Relaxed structures: F-43m GaP(111)B on F-43m AlP(111)A

4 cells of GaP(111)B on 4 of AlP(111)A, with [1-10] along [10-1]; the film is strained by +0.5% and +0.5% in the plane and −0.2% along its normal. The learned potential PET-MAD placed the film on the substrate, for up to three pairs of terminations. DFT then relaxed up to 6 Å on each side of the interface, with the rest of the substrate held and the rest of the film rigid, and the same atoms of each slab alone.

The interface (28 Al, 32 Ga and 60 P atoms), relaxed in r2SCAN+rVV10:
120
Lattice="7.7267 0 0 3.8633 6.6915 0 0 0 60.48" pbc="T T F"
Al 1.931 1.122 7.731
P 9.656 5.578 8.459
P 3.769 2.178 8.629
P 7.817 2.179 8.625
P 5.795 5.691 8.626
Al 5.792 3.353 9.148
Al 9.657 3.514 9.504
Al 7.87 6.611 9.505
Al 11.445 6.611 9.503
P 5.795 3.346 11.617
P 9.659 3.352 11.843
P 7.732 6.688 11.844
P 11.585 6.688 11.843
Al 1.932 1.115 12.567
Al 5.795 1.115 12.567
Al 3.863 4.461 12.567
Al 7.727 4.461 12.567
P 1.932 1.115 14.933
P 5.795 1.115 14.933
P 3.863 4.461 14.933
P 7.727 4.461 14.933
Al 3.863 2.231 15.721
Al 7.727 2.231 15.721
Al 5.795 5.576 15.721
Al 9.658 5.576 15.721
P 3.863 2.231 18.087
P 7.727 2.231 18.087
P 5.795 5.576 18.087
P 9.658 5.576 18.087
Al 0 0 18.876
Al 3.863 0 18.876
Al 1.932 3.346 18.876
Al 5.795 3.346 18.876
P 0 0 21.242
P 3.863 0 21.242
P 1.932 3.346 21.242
P 5.795 3.346 21.242
Al 1.932 1.115 22.03
Al 5.795 1.115 22.03
Al 3.863 4.461 22.03
Al 7.727 4.461 22.03
P 1.933 1.111 24.393
P 5.795 1.112 24.394
P 3.864 4.458 24.393
P 7.728 4.456 24.396
Al 3.863 2.228 25.173
Al 7.727 2.225 25.172
Al 5.795 5.573 25.175
Al 9.659 5.574 25.175
P 3.864 2.226 27.536
P 7.726 2.226 27.535
P 5.796 5.571 27.537
P 9.66 5.572 27.536
Al 1.934 3.341 28.312
Al 5.795 3.341 28.313
Ga 3.865 6.688 28.315
Al 7.729 6.687 28.312
P 1.932 3.341 30.669
P 5.795 3.341 30.671
P 3.864 6.688 30.67
P 7.727 6.686 30.671
Ga 1.932 1.112 31.447
Ga 5.795 1.111 31.447
Ga 3.862 4.458 31.448
Ga 7.728 4.457 31.449
P 1.93 1.11 33.798
P 5.796 1.112 33.799
P 3.862 4.459 33.799
P 7.727 4.457 33.8
Ga 3.863 2.228 34.567
Ga 7.727 2.227 34.569
Ga 5.795 5.574 34.568
Ga 9.657 5.574 34.569
P 3.86 2.226 36.919
P 7.724 2.226 36.919
P 5.792 5.571 36.919
P 9.655 5.571 36.919
Ga 1.929 3.341 37.696
Ga 5.792 3.341 37.696
Ga 3.86 6.687 37.696
Ga 7.724 6.687 37.696
P 1.929 3.341 40.051
P 5.792 3.341 40.051
P 3.86 6.687 40.051
P 7.724 6.687 40.051
Ga 1.929 1.11 40.829
Ga 5.792 1.11 40.829
Ga 3.86 4.456 40.829
Ga 7.724 4.456 40.829
P 1.929 1.11 43.184
P 5.792 1.11 43.184
P 3.86 4.456 43.184
P 7.724 4.456 43.184
Ga 3.86 2.226 43.961
Ga 7.724 2.226 43.961
Ga 5.792 5.571 43.961
Ga 9.655 5.571 43.961
P 3.86 2.226 46.316
P 7.724 2.226 46.316
P 5.792 5.571 46.316
P 9.655 5.571 46.316
Ga 1.929 3.341 47.094
Ga 5.792 3.341 47.094
Ga 3.86 6.687 47.094
Ga 7.724 6.687 47.094
P 3.862 0.001 49.439
P 1.938 3.336 49.439
P 5.787 3.336 49.439
P 3.862 6.685 49.447
Ga 7.727 4.454 50.17
Ga 1.938 1.113 50.255
Ga 5.787 1.112 50.256
Ga 3.863 4.447 50.255
P 2.13 1.225 52.649
P 5.59 1.225 52.648
P 3.861 4.222 52.646
P 7.726 4.454 52.582
Ga 7.723 2.064 52.746
Ga 5.656 5.648 52.747
Ga 9.795 5.65 52.749

The strained slab of F-43m GaP(111)B alone (32 Ga and 32 P atoms), relaxed in r2SCAN+rVV10:
64
Lattice="7.7267 0 0 3.8633 6.6915 0 0 0 38.4" pbc="T T F"
Ga 7.726 2.229 7.58
P 7.728 6.691 8.519
P 7.728 0.127 8.746
P 5.906 3.282 8.745
P 9.549 3.281 8.744
Ga 3.864 4.461 9.158
Ga 2.069 1.036 9.588
Ga 5.661 1.036 9.588
Ga 7.728 4.616 9.588
P 3.863 4.458 11.669
P 1.936 1.11 11.916
P 5.789 1.11 11.916
P 7.726 4.464 11.916
Ga 7.726 2.228 12.635
Ga 3.863 2.259 12.62
Ga 5.768 5.558 12.62
Ga 9.684 5.558 12.62
P 3.86 2.226 14.984
P 7.724 2.226 14.984
P 5.792 5.571 14.984
P 9.655 5.571 14.984
Ga 1.929 3.341 15.761
Ga 5.792 3.341 15.761
Ga 3.86 6.687 15.761
Ga 7.724 6.687 15.761
P 1.929 3.341 18.116
P 5.792 3.341 18.116
P 3.86 6.687 18.116
P 7.724 6.687 18.116
Ga 1.929 1.11 18.894
Ga 5.792 1.11 18.894
Ga 3.86 4.456 18.894
Ga 7.724 4.456 18.894
P 1.929 1.11 21.249
P 5.792 1.11 21.249
P 3.86 4.456 21.249
P 7.724 4.456 21.249
Ga 3.86 2.226 22.026
Ga 7.724 2.226 22.026
Ga 5.792 5.571 22.026
Ga 9.655 5.571 22.026
P 3.86 2.226 24.381
P 7.724 2.226 24.381
P 5.792 5.571 24.381
P 9.655 5.571 24.381
Ga 1.929 3.341 25.159
Ga 5.792 3.341 25.159
Ga 3.86 6.687 25.159
Ga 7.724 6.687 25.159
P 3.862 0.001 27.504
P 1.938 3.336 27.504
P 5.787 3.336 27.504
P 3.862 6.685 27.513
Ga 7.727 4.454 28.235
Ga 1.938 1.113 28.321
Ga 5.787 1.112 28.321
Ga 3.863 4.447 28.32
P 7.726 4.454 30.647
P 2.13 1.225 30.714
P 5.59 1.225 30.713
P 3.861 4.222 30.712
Ga 7.723 2.064 30.811
Ga 5.656 5.648 30.812
Ga 9.795 5.65 30.815

The interface (28 Al, 32 Ga and 60 P atoms), relaxed in r2SCAN+rVV10:
120
Lattice="7.7267 0 0 3.8633 6.6915 0 0 0 60.48" pbc="T T F"
P 7.685 2.257 6.949
P 5.793 5.533 6.948
P 3.901 2.259 6.95
Al 0.399 0.234 7.942
Al 3.464 0.234 7.943
Al 1.93 2.893 7.942
Al 5.794 3.351 7.91
P 5.795 3.35 10.287
P 9.658 3.374 10.26
P 7.748 6.683 10.262
P 11.57 6.683 10.26
Al 5.796 1.139 11.048
Al 3.88 4.456 11.049
Al 7.71 4.455 11.049
Al 1.931 1.119 11.055
P 1.932 1.115 13.422
P 5.795 1.115 13.422
P 3.863 4.461 13.422
P 7.727 4.461 13.422
Al 3.863 2.231 14.21
Al 7.727 2.231 14.21
Al 5.795 5.576 14.21
Al 9.658 5.576 14.21
P 3.863 2.231 16.576
P 7.727 2.231 16.576
P 5.795 5.576 16.576
P 9.658 5.576 16.576
Al 0 0 17.365
Al 3.863 0 17.365
Al 1.932 3.346 17.365
Al 5.795 3.346 17.365
P 0 0 19.73
P 3.863 0 19.73
P 1.932 3.346 19.73
P 5.795 3.346 19.73
Al 1.932 1.115 20.519
Al 5.795 1.115 20.519
Al 3.863 4.461 20.519
Al 7.727 4.461 20.519
P 1.93 1.112 22.882
P 5.794 1.113 22.882
P 3.86 4.458 22.882
P 7.724 4.458 22.881
Al 3.861 2.227 23.661
Al 7.725 2.229 23.662
Al 5.793 5.573 23.661
Al 9.655 5.574 23.661
P 3.861 2.227 26.026
P 7.723 2.223 26.028
P 5.792 5.572 26.027
P 9.655 5.57 26.026
Al 5.793 3.341 26.805
Al 9.654 3.34 26.804
Al 3.859 6.684 26.806
Al 7.724 6.687 26.804
P 5.791 3.341 29.164
P 9.652 3.339 29.164
P 7.722 6.685 29.163
P 11.586 6.686 29.165
Ga 1.927 1.111 29.944
Ga 5.789 1.11 29.943
Ga 3.858 4.456 29.942
Ga 7.721 4.457 29.943
P 1.924 1.109 32.294
P 5.788 1.111 32.294
P 3.856 4.455 32.293
P 7.719 4.457 32.294
Ga 3.855 2.227 33.063
Ga 7.719 2.227 33.062
Ga 5.787 5.572 33.063
Ga 9.651 5.573 33.061
P 3.854 2.226 35.413
P 7.717 2.226 35.413
P 5.785 5.572 35.413
P 9.649 5.572 35.413
Ga 5.785 3.341 36.191
Ga 9.649 3.341 36.191
Ga 7.717 6.687 36.191
Ga 11.58 6.687 36.191
P 5.785 3.341 38.545
P 9.649 3.341 38.545
P 7.717 6.687 38.545
P 11.58 6.687 38.545
Ga 1.922 1.111 39.323
Ga 5.785 1.111 39.323
Ga 3.854 4.457 39.323
Ga 7.717 4.457 39.323
P 1.922 1.111 41.678
P 5.785 1.111 41.678
P 3.854 4.457 41.678
P 7.717 4.457 41.678
Ga 3.854 2.226 42.456
Ga 7.717 2.226 42.456
Ga 5.785 5.572 42.456
Ga 9.649 5.572 42.456
P 3.854 2.226 44.811
P 7.717 2.226 44.811
P 5.785 5.572 44.811
P 9.649 5.572 44.811
Ga 5.785 3.341 45.588
Ga 9.649 3.341 45.588
Ga 7.717 6.687 45.588
Ga 11.58 6.687 45.588
P 7.719 6.686 47.912
P 1.972 3.37 47.955
P 5.733 3.372 47.954
P 3.854 6.626 47.954
Ga 1.909 1.117 48.605
Ga 5.802 1.119 48.604
Ga 7.717 4.439 48.607
Ga 3.852 4.455 49.015
P 1.935 1.102 50.943
P 5.776 1.105 50.94
P 7.719 4.462 50.944
Ga 7.719 2.22 51.225
P 3.852 4.457 51.559
Ga 3.856 1.976 52.021
Ga 6.005 5.694 52.022
Ga 9.431 5.697 52.016
P 7.719 6.687 53.532

The strained slab of F-43m GaP(111)B alone (32 Ga and 32 P atoms), relaxed in r2SCAN+rVV10:
64
Lattice="7.7267 0 0 3.8633 6.6915 0 0 0 38.4" pbc="T T F"
P 5.846 3.375 6.949
P 7.719 6.619 6.949
P 9.592 3.375 6.95
Ga 2.344 1.353 7.934
Ga 5.367 1.353 7.934
Ga 3.856 3.971 7.935
Ga 7.719 4.456 7.951
P 1.891 1.092 10.233
P 5.819 1.092 10.233
P 3.855 4.493 10.233
P 7.718 4.456 10.287
Ga 3.855 2.226 11.005
Ga 7.718 2.243 11.024
Ga 5.802 5.563 11.024
Ga 9.635 5.563 11.024
P 3.854 2.226 13.377
P 7.717 2.226 13.377
P 5.785 5.572 13.377
P 9.649 5.572 13.377
Ga 5.785 3.341 14.154
Ga 9.649 3.341 14.154
Ga 7.717 6.687 14.154
Ga 11.58 6.687 14.154
P 5.785 3.341 16.509
P 9.649 3.341 16.509
P 7.717 6.687 16.509
P 11.58 6.687 16.509
Ga 1.922 1.111 17.287
Ga 5.785 1.111 17.287
Ga 3.854 4.457 17.287
Ga 7.717 4.457 17.287
P 1.922 1.111 19.642
P 5.785 1.111 19.642
P 3.854 4.457 19.642
P 7.717 4.457 19.642
Ga 3.854 2.226 20.419
Ga 7.717 2.226 20.419
Ga 5.785 5.572 20.419
Ga 9.649 5.572 20.419
P 3.854 2.226 22.774
P 7.717 2.226 22.774
P 5.785 5.572 22.774
P 9.649 5.572 22.774
Ga 5.785 3.341 23.552
Ga 9.649 3.341 23.552
Ga 7.717 6.687 23.552
Ga 11.58 6.687 23.552
P 1.972 3.37 25.918
P 5.733 3.372 25.918
P 3.854 6.626 25.918
P 7.719 6.686 25.876
Ga 1.909 1.117 26.569
Ga 5.802 1.119 26.567
Ga 7.717 4.439 26.571
Ga 3.852 4.455 26.979
P 1.935 1.102 28.907
P 5.776 1.105 28.904
P 7.719 4.462 28.908
Ga 7.719 2.22 29.188
P 3.852 4.457 29.523
Ga 3.856 1.976 29.985
Ga 6.005 5.694 29.986
Ga 9.431 5.697 29.98
P 7.719 6.687 31.495
